Relaxed crystal structures

La5Cu2Au3Al15 (I4mm), relaxed in r2SCAN:
{"group": "I4mm", "cell": {"a": 4.345, "c": 53.891}, "sites": [["La", "2a", 0, 0, 0], ["La", "2a", 0, 0, 0.1957], ["La", "2a", 0, 0, 0.3987], ["La", "2a", 0, 0, 0.5976], ["La", "2a", 0, 0, 0.7971], ["Cu", "2a", 0, 0, 0.1248], ["Cu", "2a", 0, 0, 0.5273], ["Au", "2a", 0, 0, 0.3253], ["Au", "2a", 0, 0, 0.7236], ["Au", "2a", 0, 0, 0.9269], ["Al", "2a", 0, 0, 0.0798], ["Al", "2a", 0, 0, 0.2787], ["Al", "2a", 0, 0, 0.4824], ["Al", "2a", 0, 0, 0.6769], ["Al", "2a", 0, 0, 0.8804], ["Al", "4b", 0, 0.5, 0.0491], ["Al", "4b", 0, 0.5, 0.1467], ["Al", "4b", 0, 0.5, 0.2486], ["Al", "4b", 0, 0.5, 0.3503], ["Al", "4b", 0, 0.5, 0.4518]]}

Cu3Au7 (C2/m), relaxed in r2SCAN:
{"group": "C2/m", "cell": {"a": 14.31, "b": 4.043, "c": 5.6, "beta": 102.3}, "sites": [["Cu", "2a", 0, 0, 0], ["Cu", "4i", 0.1995, 0, 0.6094], ["Au", "2c", 0, 0, 0.5], ["Au", "4i", 0.2033, 0, 0.119], ["Au", "4i", 0.3907, 0, 0.6741], ["Au", "4i", 0.4048, 0, 0.1813]]}

Cu3Au7 (P4/mmm), relaxed in r2SCAN:
{"group": "P4/mmm", "cell": {"a": 2.885, "c": 18.923}, "sites": [["Cu", "1a", 0, 0, 0], ["Au", "2h", 0.5, 0.5, 0.0915], ["Au", "2g", 0, 0, 0.205], ["Cu", "2h", 0.5, 0.5, 0.2966], ["Au", "2g", 0, 0, 0.388], ["Au", "1d", 0.5, 0.5, 0.5]]}

Cu3Au7 (P4/mmm), relaxed in PBEsol:
{"group": "P4/mmm", "cell": {"a": 2.845, "c": 18.954}, "sites": [["Cu", "1a", 0, 0, 0], ["Au", "2h", 0.5, 0.5, 0.0922], ["Au", "2g", 0, 0, 0.2047], ["Cu", "2h", 0.5, 0.5, 0.2967], ["Au", "2g", 0, 0, 0.3889], ["Au", "1d", 0.5, 0.5, 0.5]]}

Cu5Au6In (P2/m), relaxed in r2SCAN:
{"group": "P2/m", "cell": {"a": 4.589, "b": 5.895, "c": 6.907, "beta": 100.1}, "sites": [["Cu", "1a", 0, 0, 0], ["Cu", "2m", 0.2999, 0, 0.6782], ["Cu", "2n", 0.3086, 0.5, 0.6732], ["Au", "2j", 0.5, 0.2387, 0], ["Au", "4o", 0.2025, 0.2452, 0.3513], ["In", "1b", 0, 0.5, 0]]}

Cu3Au13 (Amm2), relaxed in r2SCAN:
{"group": "Amm2", "cell": {"a": 7.916, "b": 8.095, "c": 8.251}, "sites": [["Cu", "2a", 0, 0, 0], ["Cu", "4c", 0.2529, 0, 0.2483], ["Au", "2a", 0, 0, 0.4948], ["Au", "2b", 0.5, 0, 0.0063], ["Au", "2b", 0.5, 0, 0.4956], ["Au", "4c", 0.2396, 0, 0.7527], ["Au", "4d", 0, 0.2285, 0.2438], ["Au", "4e", 0.5, 0.2441, 0.2508], ["Au", "8f", 0.2446, 0.2433, 0.9997]]}

Mg5CuAu6 (Immm), relaxed in r2SCAN:
{"group": "Immm", "cell": {"a": 4.576, "b": 6.473, "c": 13.708}, "sites": [["Mg", "2a", 0, 0, 0], ["Mg", "4i", 0, 0, 0.329], ["Mg", "4j", 0.5, 0, 0.1659], ["Cu", "2d", 0.5, 0, 0.5], ["Au", "4h", 0, 0.2381, 0.5], ["Au", "8l", 0, 0.2571, 0.1613]]}

HfCuAu (I4mm), relaxed in r2SCAN:
{"group": "I4mm", "cell": {"a": 3.411, "c": 8.602}, "sites": [["Hf", "2a", 0, 0, 0], ["Cu", "2a", 0, 0, 0.3333], ["Au", "2a", 0, 0, 0.6774]]}

HfCuAu (P4/nmm), relaxed in r2SCAN:
{"group": "P4/nmm", "origin": 2, "cell": {"a": 3.438, "c": 8.513}, "sites": [["Hf", "2c", 0.25, 0.25, 0.7616], ["Cu", "2c", 0.25, 0.25, 0.0706], ["Au", "2c", 0.25, 0.25, 0.4085]]}
